Relaxed structures from a DFT study of an adlayer of atomic I on Si/Ti-terminated C54-TiSi2(131) (axes a < b < c)

They can include metastable forms and reference structures, such as a clean host or a free molecule. Learned potentials proposed many of the starting structures, and made any amorphous part.

A slab (ISi48Ti24), relaxed in rev-vdW-DF2 with the first 36 atoms held:
73
Lattice="11.2998 0 0 -0.3276 9.7828 0 0 0 22.5" pbc="T T F"
Ti 2.534 0.134 6.02
Si -0.004 1.211 6
Si 8.731 2.317 6.04
Ti 6.192 3.394 6.02
Si 3.653 4.472 6
Si 1.088 5.578 6.04
Ti 9.849 6.655 6.02
Si 7.311 7.733 6
Si 4.746 8.839 6.04
Si 6.667 0.95 6.576
Si 4.103 2.057 6.615
Ti 1.564 3.134 6.596
Si 10.325 4.211 6.576
Si 7.76 5.317 6.615
Ti 5.221 6.395 6.596
Si 2.682 7.472 6.576
Si 0.117 8.578 6.615
Ti 8.879 9.656 6.596
Si 4.083 0.167 8.302
Si 1.518 1.274 8.342
Ti 10.279 2.351 8.322
Si 7.74 3.428 8.302
Si 5.175 4.535 8.342
Ti 2.636 5.612 8.322
Si 0.098 6.689 8.302
Si 8.832 7.796 8.342
Ti 6.294 8.873 8.322
Si 8.189 1.013 8.918
Ti 5.651 2.09 8.898
Si 3.112 3.168 8.878
Si 0.547 4.274 8.918
Ti 9.308 5.351 8.898
Si 6.769 6.428 8.878
Si 4.204 7.535 8.918
Ti 1.666 8.612 8.898
Si 10.427 9.69 8.878
Si 0.513 2.392 10.625
Si 7.843 8.92 10.624
Si 5.604 0.252 10.687
Ti 3.049 1.317 10.688
Si 9.253 3.524 10.684
Ti 6.697 4.598 10.683
Si 4.165 5.653 10.659
Si 1.637 6.771 10.684
Ti 10.36 7.851 10.652
Ti 5.776 7.553 11.139
Ti 9.728 1.048 11.2
Si 7.222 2.158 11.18
Ti 2.08 4.291 11.232
Si 10.889 5.412 11.19
Si 3.244 8.649 11.205
Si 0.943 0.01 11.27
Si 4.602 3.256 11.294
Si 8.276 6.523 11.261
Si 0.627 7.822 12.795
Ti 7.155 0.298 12.88
Si 4.68 1.279 12.92
Ti 10.786 3.538 12.889
Si 8.329 4.558 12.9
Si 1.965 2.435 12.982
Si 5.626 5.779 12.972
Ti 3.115 6.867 13.037
Si 9.319 9.001 12.974
Ti 6.191 3.283 13.449
Ti 9.851 6.534 13.448
Si 4.895 8.593 13.429
Si 11.218 1.067 13.494
Si 8.733 2.133 13.521
Si 3.627 4.302 13.463
Si 1.04 5.4 13.511
Si 7.294 7.58 13.455
Ti 2.227 9.741 13.526
I 2.329 8.165 15.758

A slab (I2Si48Ti24), relaxed in rev-vdW-DF2 with the first 36 atoms held:
74
Lattice="11.2998 0 0 -0.3276 9.7828 0 0 0 22.5" pbc="T T F"
Ti 2.534 0.134 6.02
Si -0.004 1.211 6
Si 8.731 2.317 6.04
Ti 6.192 3.394 6.02
Si 3.653 4.472 6
Si 1.088 5.578 6.04
Ti 9.849 6.655 6.02
Si 7.311 7.733 6
Si 4.746 8.839 6.04
Si 6.667 0.95 6.576
Si 4.103 2.057 6.615
Ti 1.564 3.134 6.596
Si 10.325 4.211 6.576
Si 7.76 5.317 6.615
Ti 5.221 6.395 6.596
Si 2.682 7.472 6.576
Si 0.117 8.578 6.615
Ti 8.879 9.656 6.596
Si 4.083 0.167 8.302
Si 1.518 1.274 8.342
Ti 10.279 2.351 8.322
Si 7.74 3.428 8.302
Si 5.175 4.535 8.342
Ti 2.636 5.612 8.322
Si 0.098 6.689 8.302
Si 8.832 7.796 8.342
Ti 6.294 8.873 8.322
Si 8.189 1.013 8.918
Ti 5.651 2.09 8.898
Si 3.112 3.168 8.878
Si 0.547 4.274 8.918
Ti 9.308 5.351 8.898
Si 6.769 6.428 8.878
Si 4.204 7.535 8.918
Ti 1.666 8.612 8.898
Si 10.427 9.69 8.878
Si 0.518 2.385 10.631
Si 4.178 5.647 10.637
Si 7.832 8.907 10.638
Si 5.6 0.267 10.692
Ti 3.047 1.333 10.678
Si 9.254 3.523 10.695
Ti 6.711 4.593 10.669
Si 1.614 6.782 10.688
Ti 10.366 7.852 10.677
Ti 9.742 1.034 11.178
Si 7.235 2.148 11.207
Ti 2.096 4.291 11.155
Si 10.888 5.405 11.197
Ti 5.74 7.565 11.181
Si 3.245 8.673 11.181
Si 4.622 3.256 11.288
Si 8.272 6.515 11.302
Si 0.63 9.775 11.28
Ti 7.133 0.279 12.911
Si 4.675 1.29 12.905
Ti 10.788 3.536 12.9
Si 8.335 4.541 12.898
Ti 3.143 6.806 12.89
Si 0.701 7.794 12.899
Si 1.979 2.484 12.979
Si 5.643 5.733 12.964
Si 9.285 8.997 12.962
Si 3.566 4.318 13.443
Ti 2.547 0.002 13.452
Si 11.255 1.038 13.474
Si 8.786 2.069 13.511
Si 1.15 5.318 13.494
Si 7.209 7.574 13.463
Si 4.759 8.628 13.522
Ti 6.199 3.277 13.588
Ti 9.857 6.53 13.586
I 6.25 3.485 16.177
I 9.809 6.579 16.183

A slab (I2Si48Ti24), relaxed in rev-vdW-DF2 with the first 36 atoms held:
74
Lattice="11.2998 0 0 -0.3276 9.7828 0 0 0 22.5" pbc="T T F"
Ti 2.534 0.134 6.02
Si -0.004 1.211 6
Si 8.731 2.317 6.04
Ti 6.192 3.394 6.02
Si 3.653 4.472 6
Si 1.088 5.578 6.04
Ti 9.849 6.655 6.02
Si 7.311 7.733 6
Si 4.746 8.839 6.04
Si 6.667 0.95 6.576
Si 4.103 2.057 6.615
Ti 1.564 3.134 6.596
Si 10.325 4.211 6.576
Si 7.76 5.317 6.615
Ti 5.221 6.395 6.596
Si 2.682 7.472 6.576
Si 0.117 8.578 6.615
Ti 8.879 9.656 6.596
Si 4.083 0.167 8.302
Si 1.518 1.274 8.342
Ti 10.279 2.351 8.322
Si 7.74 3.428 8.302
Si 5.175 4.535 8.342
Ti 2.636 5.612 8.322
Si 0.098 6.689 8.302
Si 8.832 7.796 8.342
Ti 6.294 8.873 8.322
Si 8.189 1.013 8.918
Ti 5.651 2.09 8.898
Si 3.112 3.168 8.878
Si 0.547 4.274 8.918
Ti 9.308 5.351 8.898
Si 6.769 6.428 8.878
Si 4.204 7.535 8.918
Ti 1.666 8.612 8.898
Si 10.427 9.69 8.878
Si 0.513 2.388 10.623
Ti 10.366 7.853 10.647
Si 7.846 8.92 10.632
Si 5.604 0.253 10.69
Ti 3.049 1.318 10.692
Si 9.249 3.53 10.691
Ti 6.698 4.601 10.677
Si 4.167 5.652 10.667
Si 1.628 6.768 10.69
Ti 5.773 7.551 11.117
Ti 9.728 1.053 11.205
Si 7.223 2.162 11.182
Ti 2.09 4.281 11.199
Si 10.89 5.412 11.209
Si 3.234 8.644 11.191
Si 0.943 0.005 11.278
Si 4.608 3.256 11.283
Si 8.283 6.521 11.273
Si 0.626 7.811 12.806
Ti 7.156 0.306 12.883
Si 4.678 1.292 12.924
Ti 10.789 3.53 12.893
Si 8.324 4.56 12.894
Si 1.956 2.448 12.987
Si 5.647 5.78 12.981
Ti 3.11 6.871 13.039
Si 9.32 8.996 12.962
Si 3.618 4.309 13.441
Si 7.244 7.593 13.435
Si 4.888 8.616 13.383
Si 11.222 1.06 13.504
Si 8.729 2.142 13.536
Ti 6.191 3.287 13.453
Si 1.082 5.356 13.5
Ti 2.23 9.738 13.522
Ti 9.839 6.539 13.583
I 2.486 8.184 15.743
I 9.817 6.726 16.182

A slab (I2Si48Ti24), relaxed in rev-vdW-DF2 with the first 36 atoms held:
74
Lattice="11.2998 0 0 -0.3276 9.7828 0 0 0 22.5" pbc="T T F"
Ti 2.534 0.134 6.02
Si -0.004 1.211 6
Si 8.731 2.317 6.04
Ti 6.192 3.394 6.02
Si 3.653 4.472 6
Si 1.088 5.578 6.04
Ti 9.849 6.655 6.02
Si 7.311 7.733 6
Si 4.746 8.839 6.04
Si 6.667 0.95 6.576
Si 4.103 2.057 6.615
Ti 1.564 3.134 6.596
Si 10.325 4.211 6.576
Si 7.76 5.317 6.615
Ti 5.221 6.395 6.596
Si 2.682 7.472 6.576
Si 0.117 8.578 6.615
Ti 8.879 9.656 6.596
Si 4.083 0.167 8.302
Si 1.518 1.274 8.342
Ti 10.279 2.351 8.322
Si 7.74 3.428 8.302
Si 5.175 4.535 8.342
Ti 2.636 5.612 8.322
Si 0.098 6.689 8.302
Si 8.832 7.796 8.342
Ti 6.294 8.873 8.322
Si 8.189 1.013 8.918
Ti 5.651 2.09 8.898
Si 3.112 3.168 8.878
Si 0.547 4.274 8.918
Ti 9.308 5.351 8.898
Si 6.769 6.428 8.878
Si 4.204 7.535 8.918
Ti 1.666 8.612 8.898
Si 10.427 9.69 8.878
Si 0.516 2.387 10.628
Si 7.844 8.915 10.623
Si 5.601 0.256 10.693
Ti 3.051 1.321 10.682
Si 9.249 3.523 10.691
Ti 6.702 4.6 10.679
Si 4.168 5.652 10.672
Si 1.636 6.773 10.683
Ti 10.359 7.852 10.652
Ti 5.776 7.557 11.138
Ti 9.739 1.037 11.174
Si 7.224 2.157 11.199
Ti 2.075 4.289 11.201
Si 10.889 5.412 11.187
Si 3.245 8.65 11.205
Si 0.951 0.005 11.264
Si 4.608 3.254 11.309
Si 8.277 6.518 11.268
Si 0.628 7.816 12.796
Ti 7.159 0.288 12.884
Si 4.673 1.286 12.915
Ti 10.783 3.534 12.883
Si 8.333 4.543 12.895
Si 1.979 2.444 12.995
Si 5.628 5.782 12.973
Ti 3.115 6.869 13.04
Si 9.314 9.007 12.978
Si 3.566 4.322 13.43
Si 4.894 8.597 13.433
Si 11.224 1.064 13.474
Si 8.775 2.084 13.508
Si 1.049 5.384 13.511
Ti 9.849 6.528 13.451
Si 7.291 7.571 13.466
Ti 2.227 9.738 13.527
Ti 6.179 3.3 13.593
I 2.337 8.147 15.742
I 6.196 3.469 16.194

A slab (I2Si48Ti24), relaxed in rev-vdW-DF2 with the first 36 atoms held:
74
Lattice="11.2998 0 0 -0.3276 9.7828 0 0 0 22.5" pbc="T T F"
Ti 2.534 0.134 6.02
Si -0.004 1.211 6
Si 8.731 2.317 6.04
Ti 6.192 3.394 6.02
Si 3.653 4.472 6
Si 1.088 5.578 6.04
Ti 9.849 6.655 6.02
Si 7.311 7.733 6
Si 4.746 8.839 6.04
Si 6.667 0.95 6.576
Si 4.103 2.057 6.615
Ti 1.564 3.134 6.596
Si 10.325 4.211 6.576
Si 7.76 5.317 6.615
Ti 5.221 6.395 6.596
Si 2.682 7.472 6.576
Si 0.117 8.578 6.615
Ti 8.879 9.656 6.596
Si 4.083 0.167 8.302
Si 1.518 1.274 8.342
Ti 10.279 2.351 8.322
Si 7.74 3.428 8.302
Si 5.175 4.535 8.342
Ti 2.636 5.612 8.322
Si 0.098 6.689 8.302
Si 8.832 7.796 8.342
Ti 6.294 8.873 8.322
Si 8.189 1.013 8.918
Ti 5.651 2.09 8.898
Si 3.112 3.168 8.878
Si 0.547 4.274 8.918
Ti 9.308 5.351 8.898
Si 6.769 6.428 8.878
Si 4.204 7.535 8.918
Ti 1.666 8.612 8.898
Si 10.427 9.69 8.878
Si 4.186 5.658 10.624
Si 5.612 0.252 10.685
Ti 3.038 1.336 10.654
Si 0.523 2.4 10.659
Si 9.277 3.504 10.687
Ti 6.707 4.581 10.655
Si 1.609 6.778 10.693
Ti 10.357 7.85 10.692
Si 7.82 8.917 10.662
Ti 2.118 4.298 11.135
Ti 9.755 1.021 11.152
Si 7.227 2.129 11.205
Si 4.614 3.268 11.249
Si 10.874 5.398 11.203
Ti 5.736 7.559 11.221
Si 3.237 8.681 11.186
Si 8.25 6.527 11.288
Si 0.628 9.779 11.278
Si 4.602 1.305 12.792
Si 8.265 4.552 12.812
Ti 3.168 6.809 12.876
Si 0.684 7.815 12.918
Ti 7.093 0.339 13.027
Si 1.992 2.523 12.983
Ti 10.774 3.622 13.028
Si 5.659 5.709 12.994
Si 9.275 9.02 12.995
Si -0.031 1.059 13.444
Si 8.825 2.093 13.419
Si 1.225 5.355 13.428
Ti 2.517 0.03 13.454
Ti 6.198 3.218 13.525
Si 3.612 4.324 13.455
Ti 9.845 6.508 13.527
Si 7.243 7.587 13.472
Si 4.687 8.677 13.518
I 9.996 4.932 15.748
I 6.262 1.632 15.751

A slab (I3Si48Ti24), relaxed in rev-vdW-DF2 with the first 36 atoms held:
75
Lattice="11.2998 0 0 -0.3276 9.7828 0 0 0 22.5" pbc="T T F"
Ti 2.534 0.134 6.02
Si -0.004 1.211 6
Si 8.731 2.317 6.04
Ti 6.192 3.394 6.02
Si 3.653 4.472 6
Si 1.088 5.578 6.04
Ti 9.849 6.655 6.02
Si 7.311 7.733 6
Si 4.746 8.839 6.04
Si 6.667 0.95 6.576
Si 4.103 2.057 6.615
Ti 1.564 3.134 6.596
Si 10.325 4.211 6.576
Si 7.76 5.317 6.615
Ti 5.221 6.395 6.596
Si 2.682 7.472 6.576
Si 0.117 8.578 6.615
Ti 8.879 9.656 6.596
Si 4.083 0.167 8.302
Si 1.518 1.274 8.342
Ti 10.279 2.351 8.322
Si 7.74 3.428 8.302
Si 5.175 4.535 8.342
Ti 2.636 5.612 8.322
Si 0.098 6.689 8.302
Si 8.832 7.796 8.342
Ti 6.294 8.873 8.322
Si 8.189 1.013 8.918
Ti 5.651 2.09 8.898
Si 3.112 3.168 8.878
Si 0.547 4.274 8.918
Ti 9.308 5.351 8.898
Si 6.769 6.428 8.878
Si 4.204 7.535 8.918
Ti 1.666 8.612 8.898
Si 10.427 9.69 8.878
Si 0.52 2.382 10.64
Si 4.178 5.643 10.64
Si 7.835 8.904 10.64
Si 5.596 0.264 10.696
Ti 3.053 1.332 10.671
Si 9.253 3.525 10.696
Ti 6.71 4.593 10.671
Si 1.611 6.786 10.696
Ti 10.368 7.854 10.671
Ti 9.737 1.033 11.156
Si 7.233 2.146 11.2
Ti 2.095 4.294 11.156
Si 10.89 5.407 11.2
Ti 5.752 7.555 11.156
Si 3.248 8.668 11.2
Si 4.62 3.251 11.295
Si 8.277 6.512 11.295
Si 0.635 9.773 11.295
Ti 7.13 0.275 12.902
Si 4.678 1.277 12.898
Ti 10.788 3.536 12.902
Si 8.335 4.538 12.899
Ti 3.145 6.797 12.902
Si 0.693 7.799 12.899
Si 1.98 2.48 12.971
Si 5.638 5.74 12.971
Si 9.295 9.001 12.971
Si 11.2 1.049 13.452
Si 8.786 2.062 13.506
Si 3.558 4.31 13.451
Si 1.144 5.323 13.505
Si 7.216 7.571 13.451
Si 4.801 8.584 13.505
Ti 2.54 0.007 13.588
Ti 6.197 3.268 13.588
Ti 9.855 6.529 13.588
I 2.539 0.141 16.173
I 6.192 3.401 16.174
I 9.852 6.661 16.173

A slab (I3Si48Ti24), relaxed in rev-vdW-DF2 with the first 36 atoms held:
75
Lattice="11.2998 0 0 -0.3276 9.7828 0 0 0 22.5" pbc="T T F"
Ti 2.534 0.134 6.02
Si -0.004 1.211 6
Si 8.731 2.317 6.04
Ti 6.192 3.394 6.02
Si 3.653 4.472 6
Si 1.088 5.578 6.04
Ti 9.849 6.655 6.02
Si 7.311 7.733 6
Si 4.746 8.839 6.04
Si 6.667 0.95 6.576
Si 4.103 2.057 6.615
Ti 1.564 3.134 6.596
Si 10.325 4.211 6.576
Si 7.76 5.317 6.615
Ti 5.221 6.395 6.596
Si 2.682 7.472 6.576
Si 0.117 8.578 6.615
Ti 8.879 9.656 6.596
Si 4.083 0.167 8.302
Si 1.518 1.274 8.342
Ti 10.279 2.351 8.322
Si 7.74 3.428 8.302
Si 5.175 4.535 8.342
Ti 2.636 5.612 8.322
Si 0.098 6.689 8.302
Si 8.832 7.796 8.342
Ti 6.294 8.873 8.322
Si 8.189 1.013 8.918
Ti 5.651 2.09 8.898
Si 3.112 3.168 8.878
Si 0.547 4.274 8.918
Ti 9.308 5.351 8.898
Si 6.769 6.428 8.878
Si 4.204 7.535 8.918
Ti 1.666 8.612 8.898
Si 10.427 9.69 8.878
Si 0.515 2.384 10.628
Ti 10.366 7.853 10.646
Si 7.847 8.914 10.63
Si 5.6 0.258 10.696
Ti 3.051 1.322 10.687
Si 9.245 3.528 10.697
Ti 6.704 4.602 10.672
Si 4.17 5.651 10.678
Si 1.628 6.77 10.688
Ti 5.773 7.556 11.115
Ti 9.738 1.04 11.179
Si 7.226 2.16 11.201
Ti 2.086 4.28 11.175
Si 10.89 5.409 11.203
Si 3.236 8.647 11.194
Si 0.95 0 11.273
Si 4.613 3.253 11.299
Si 8.283 6.515 11.279
Si 0.629 7.805 12.804
Ti 7.162 0.292 12.886
Si 4.673 1.294 12.92
Ti 10.786 3.527 12.889
Si 8.327 4.544 12.894
Si 1.967 2.456 13.003
Si 5.645 5.785 12.976
Ti 3.109 6.87 13.039
Si 9.317 8.999 12.965
Si 3.57 4.324 13.416
Si 7.24 7.584 13.445
Si 4.889 8.613 13.395
Si 11.223 1.058 13.487
Si 8.768 2.095 13.524
Si 1.088 5.342 13.499
Ti 2.228 9.736 13.526
Ti 6.177 3.302 13.595
Ti 9.841 6.529 13.577
I 2.483 8.167 15.736
I 6.229 3.553 16.178
I 9.781 6.649 16.168

A slab (I3Si48Ti24), relaxed in rev-vdW-DF2 with the first 36 atoms held:
75
Lattice="11.2998 0 0 -0.3276 9.7828 0 0 0 22.5" pbc="T T F"
Ti 2.534 0.134 6.02
Si -0.004 1.211 6
Si 8.731 2.317 6.04
Ti 6.192 3.394 6.02
Si 3.653 4.472 6
Si 1.088 5.578 6.04
Ti 9.849 6.655 6.02
Si 7.311 7.733 6
Si 4.746 8.839 6.04
Si 6.667 0.95 6.576
Si 4.103 2.057 6.615
Ti 1.564 3.134 6.596
Si 10.325 4.211 6.576
Si 7.76 5.317 6.615
Ti 5.221 6.395 6.596
Si 2.682 7.472 6.576
Si 0.117 8.578 6.615
Ti 8.879 9.656 6.596
Si 4.083 0.167 8.302
Si 1.518 1.274 8.342
Ti 10.279 2.351 8.322
Si 7.74 3.428 8.302
Si 5.175 4.535 8.342
Ti 2.636 5.612 8.322
Si 0.098 6.689 8.302
Si 8.832 7.796 8.342
Ti 6.294 8.873 8.322
Si 8.189 1.013 8.918
Ti 5.651 2.09 8.898
Si 3.112 3.168 8.878
Si 0.547 4.274 8.918
Ti 9.308 5.351 8.898
Si 6.769 6.428 8.878
Si 4.204 7.535 8.918
Ti 1.666 8.612 8.898
Si 10.427 9.69 8.878
Si 7.843 8.915 10.619
Si 5.591 0.257 10.697
Ti 3.046 1.33 10.684
Si 0.506 2.393 10.666
Si 9.259 3.509 10.689
Ti 6.702 4.6 10.651
Si 4.182 5.66 10.668
Si 1.629 6.765 10.692
Ti 10.364 7.844 10.659
Ti 2.106 4.278 11.134
Ti 5.776 7.563 11.14
Ti 9.731 1.027 11.195
Si 7.223 2.16 11.202
Si 10.865 5.384 11.182
Si 3.228 8.66 11.199
Si 0.942 0.008 11.272
Si 4.618 3.257 11.291
Si 8.27 6.526 11.257
Si 8.266 4.558 12.806
Si 0.618 7.844 12.82
Ti 7.165 0.283 12.874
Si 4.666 1.302 12.91
Si 1.987 2.488 12.998
Ti 10.75 3.601 13.017
Si 5.657 5.78 12.971
Ti 3.139 6.892 13.033
Si 9.308 8.981 13.001
Si 1.168 5.406 13.343
Si 3.581 4.341 13.42
Si 4.881 8.645 13.421
Si 11.232 1.07 13.453
Si 8.716 2.117 13.506
Ti 9.864 6.479 13.519
Si 7.269 7.587 13.473
Ti 2.213 9.766 13.53
Ti 6.168 3.302 13.585
I 10.179 4.905 15.729
I 2.407 8.163 15.735
I 6.188 3.531 16.178

A slab (I4Si48Ti24), relaxed in rev-vdW-DF2 with the first 36 atoms held:
76
Lattice="11.2998 0 0 -0.3276 9.7828 0 0 0 22.5" pbc="T T F"
Ti 2.534 0.134 6.02
Si -0.004 1.211 6
Si 8.731 2.317 6.04
Ti 6.192 3.394 6.02
Si 3.653 4.472 6
Si 1.088 5.578 6.04
Ti 9.849 6.655 6.02
Si 7.311 7.733 6
Si 4.746 8.839 6.04
Si 6.667 0.95 6.576
Si 4.103 2.057 6.615
Ti 1.564 3.134 6.596
Si 10.325 4.211 6.576
Si 7.76 5.317 6.615
Ti 5.221 6.395 6.596
Si 2.682 7.472 6.576
Si 0.117 8.578 6.615
Ti 8.879 9.656 6.596
Si 4.083 0.167 8.302
Si 1.518 1.274 8.342
Ti 10.279 2.351 8.322
Si 7.74 3.428 8.302
Si 5.175 4.535 8.342
Ti 2.636 5.612 8.322
Si 0.098 6.689 8.302
Si 8.832 7.796 8.342
Ti 6.294 8.873 8.322
Si 8.189 1.013 8.918
Ti 5.651 2.09 8.898
Si 3.112 3.168 8.878
Si 0.547 4.274 8.918
Ti 9.308 5.351 8.898
Si 6.769 6.428 8.878
Si 4.204 7.535 8.918
Ti 1.666 8.612 8.898
Si 10.427 9.69 8.878
Si 0.53 2.396 10.613
Ti 10.364 7.852 10.645
Si 5.58 0.211 10.666
Ti 3.056 1.318 10.659
Si 9.268 3.526 10.688
Ti 6.7 4.606 10.702
Si 4.161 5.659 10.657
Si 1.614 6.761 10.682
Si 7.845 8.932 10.654
Si 7.11 2.111 11.095
Ti 5.769 7.544 11.132
Ti 2.082 4.293 11.212
Si 10.865 5.416 11.223
Si 8.283 6.531 11.246
Si 3.225 8.627 11.175
Si 0.664 9.748 11.17
Ti 9.761 1.048 11.267
Si 4.582 3.284 11.278
Si 4.619 1.317 12.802
Si 0.628 7.842 12.81
Ti 10.839 3.541 12.923
Ti 7.125 0.347 12.982
Si 2.054 2.435 12.963
Si 8.221 4.77 13.028
Si 5.613 5.785 13.014
Ti 3.114 6.864 13.024
Si 9.326 8.974 12.96
Si 8.583 2.429 13.051
Si 0.117 0.942 13.412
Si 7.234 7.607 13.434
Si 4.853 8.643 13.361
Ti 6.167 3.274 13.51
Si 3.595 4.34 13.47
Si 1.064 5.416 13.493
Ti 2.251 9.724 13.495
Ti 9.858 6.582 13.616
I 6.66 1.609 15.647
I 10.64 2.376 15.558
I 2.502 8.207 15.744
I 9.885 6.815 16.213

A slab (I4Si48Ti24), relaxed in rev-vdW-DF2 with the first 36 atoms held:
76
Lattice="11.2998 0 0 -0.3276 9.7828 0 0 0 22.5" pbc="T T F"
Ti 2.534 0.134 6.02
Si -0.004 1.211 6
Si 8.731 2.317 6.04
Ti 6.192 3.394 6.02
Si 3.653 4.472 6
Si 1.088 5.578 6.04
Ti 9.849 6.655 6.02
Si 7.311 7.733 6
Si 4.746 8.839 6.04
Si 6.667 0.95 6.576
Si 4.103 2.057 6.615
Ti 1.564 3.134 6.596
Si 10.325 4.211 6.576
Si 7.76 5.317 6.615
Ti 5.221 6.395 6.596
Si 2.682 7.472 6.576
Si 0.117 8.578 6.615
Ti 8.879 9.656 6.596
Si 4.083 0.167 8.302
Si 1.518 1.274 8.342
Ti 10.279 2.351 8.322
Si 7.74 3.428 8.302
Si 5.175 4.535 8.342
Ti 2.636 5.612 8.322
Si 0.098 6.689 8.302
Si 8.832 7.796 8.342
Ti 6.294 8.873 8.322
Si 8.189 1.013 8.918
Ti 5.651 2.09 8.898
Si 3.112 3.168 8.878
Si 0.547 4.274 8.918
Ti 9.308 5.351 8.898
Si 6.769 6.428 8.878
Si 4.204 7.535 8.918
Ti 1.666 8.612 8.898
Si 10.427 9.69 8.878
Ti 3.054 1.327 10.636
Si 0.532 2.388 10.618
Si 4.168 5.649 10.619
Si 5.597 0.229 10.674
Si 9.258 3.527 10.695
Ti 6.704 4.594 10.697
Si 1.601 6.774 10.687
Ti 10.36 7.846 10.662
Si 7.832 8.92 10.662
Si 7.159 2.115 11.129
Ti 9.752 1.048 11.248
Ti 2.092 4.301 11.183
Si 10.873 5.41 11.216
Ti 5.745 7.542 11.177
Si 3.247 8.654 11.189
Si 0.676 9.73 11.186
Si 4.593 3.271 11.27
Si 8.268 6.529 11.279
Si 4.613 1.284 12.779
Si 2.054 2.46 12.938
Ti 10.83 3.538 12.915
Ti 3.138 6.783 12.878
Si 0.682 7.803 12.9
Ti 7.079 0.329 13.009
Si 8.265 4.67 12.978
Si 5.61 5.731 13.008
Si 9.285 8.968 12.965
Si 8.636 2.296 13.214
Si 0.096 0.907 13.351
Ti 6.179 3.228 13.512
Si 3.572 4.331 13.495
Si 1.118 5.369 13.513
Si 7.202 7.584 13.456
Si 4.74 8.594 13.488
Ti 9.852 6.561 13.615
Ti 2.224 9.763 13.552
I 10.386 2.344 15.506
I 6.436 1.63 15.699
I 2.484 0.193 16.147
I 9.946 6.845 16.2

A slab (I4Si48Ti24), relaxed in rev-vdW-DF2 with the first 36 atoms held:
76
Lattice="11.2998 0 0 -0.3276 9.7828 0 0 0 22.5" pbc="T T F"
Ti 2.534 0.134 6.02
Si -0.004 1.211 6
Si 8.731 2.317 6.04
Ti 6.192 3.394 6.02
Si 3.653 4.472 6
Si 1.088 5.578 6.04
Ti 9.849 6.655 6.02
Si 7.311 7.733 6
Si 4.746 8.839 6.04
Si 6.667 0.95 6.576
Si 4.103 2.057 6.615
Ti 1.564 3.134 6.596
Si 10.325 4.211 6.576
Si 7.76 5.317 6.615
Ti 5.221 6.395 6.596
Si 2.682 7.472 6.576
Si 0.117 8.578 6.615
Ti 8.879 9.656 6.596
Si 4.083 0.167 8.302
Si 1.518 1.274 8.342
Ti 10.279 2.351 8.322
Si 7.74 3.428 8.302
Si 5.175 4.535 8.342
Ti 2.636 5.612 8.322
Si 0.098 6.689 8.302
Si 8.832 7.796 8.342
Ti 6.294 8.873 8.322
Si 8.189 1.013 8.918
Ti 5.651 2.09 8.898
Si 3.112 3.168 8.878
Si 0.547 4.274 8.918
Ti 9.308 5.351 8.898
Si 6.769 6.428 8.878
Si 4.204 7.535 8.918
Ti 1.666 8.612 8.898
Si 10.427 9.69 8.878
Si 0.517 2.378 10.628
Si 4.173 5.649 10.63
Si 7.842 8.914 10.623
Si 5.581 0.251 10.68
Ti 3.056 1.327 10.662
Si 9.243 3.531 10.696
Ti 6.708 4.601 10.676
Si 1.611 6.773 10.69
Ti 10.365 7.836 10.661
Si 7.182 2.134 11.144
Ti 2.091 4.294 11.16
Si 10.88 5.393 11.211
Ti 5.753 7.563 11.163
Si 3.251 8.653 11.193
Si 0.672 9.725 11.197
Ti 9.729 1.052 11.29
Si 4.602 3.262 11.293
Si 8.271 6.528 11.279
Ti 7.113 0.249 12.873
Si 4.673 1.278 12.876
Si 2.022 2.465 12.944
Ti 10.788 3.51 12.928
Si 8.292 4.615 12.932
Ti 3.137 6.787 12.893
Si 0.688 7.787 12.91
Si 5.625 5.75 12.965
Si 9.272 8.927 12.962
Si 0.08 0.883 13.366
Si 8.563 2.206 13.378
Si 3.547 4.315 13.464
Si 1.129 5.324 13.501
Si 7.192 7.563 13.499
Si 4.79 8.569 13.513
Ti 6.157 3.283 13.577
Ti 9.867 6.522 13.607
Ti 2.23 9.764 13.561
I 10.355 2.346 15.545
I 2.524 0.244 16.148
I 6.248 3.392 16.167
I 9.904 6.742 16.195

A slab (I4Si48Ti24), relaxed in rev-vdW-DF2 with the first 36 atoms held:
76
Lattice="11.2998 0 0 -0.3276 9.7828 0 0 0 22.5" pbc="T T F"
Ti 2.534 0.134 6.02
Si -0.004 1.211 6
Si 8.731 2.317 6.04
Ti 6.192 3.394 6.02
Si 3.653 4.472 6
Si 1.088 5.578 6.04
Ti 9.849 6.655 6.02
Si 7.311 7.733 6
Si 4.746 8.839 6.04
Si 6.667 0.95 6.576
Si 4.103 2.057 6.615
Ti 1.564 3.134 6.596
Si 10.325 4.211 6.576
Si 7.76 5.317 6.615
Ti 5.221 6.395 6.596
Si 2.682 7.472 6.576
Si 0.117 8.578 6.615
Ti 8.879 9.656 6.596
Si 4.083 0.167 8.302
Si 1.518 1.274 8.342
Ti 10.279 2.351 8.322
Si 7.74 3.428 8.302
Si 5.175 4.535 8.342
Ti 2.636 5.612 8.322
Si 0.098 6.689 8.302
Si 8.832 7.796 8.342
Ti 6.294 8.873 8.322
Si 8.189 1.013 8.918
Ti 5.651 2.09 8.898
Si 3.112 3.168 8.878
Si 0.547 4.274 8.918
Ti 9.308 5.351 8.898
Si 6.769 6.428 8.878
Si 4.204 7.535 8.918
Ti 1.666 8.612 8.898
Si 10.427 9.69 8.878
Si 0.51 2.384 10.618
Ti 10.363 7.838 10.64
Si 7.856 8.925 10.615
Si 5.584 0.245 10.679
Ti 3.049 1.321 10.69
Si 9.236 3.538 10.697
Ti 6.702 4.611 10.676
Si 4.17 5.654 10.67
Si 1.628 6.76 10.685
Si 7.18 2.147 11.147
Ti 5.775 7.566 11.119
Ti 2.084 4.278 11.177
Si 10.879 5.396 11.209
Si 3.243 8.632 11.192
Si 0.654 9.738 11.183
Ti 9.732 1.06 11.299
Si 4.599 3.262 11.305
Si 8.279 6.528 11.257
Si 0.623 7.804 12.809
Ti 7.147 0.264 12.853
Si 4.674 1.287 12.907
Ti 10.785 3.503 12.912
Si 8.283 4.629 12.927
Si 2.01 2.455 12.994
Si 5.631 5.798 12.975
Ti 3.104 6.862 13.043
Si 9.3 8.939 12.965
Si 0.097 0.911 13.394
Si 8.549 2.232 13.378
Si 3.566 4.33 13.426
Si 4.901 8.581 13.426
Si 1.076 5.338 13.489
Si 7.233 7.572 13.474
Ti 2.244 9.715 13.498
Ti 6.143 3.317 13.59
Ti 9.852 6.526 13.593
I 10.396 2.34 15.566
I 2.438 8.196 15.74
I 6.297 3.538 16.176
I 9.82 6.681 16.189
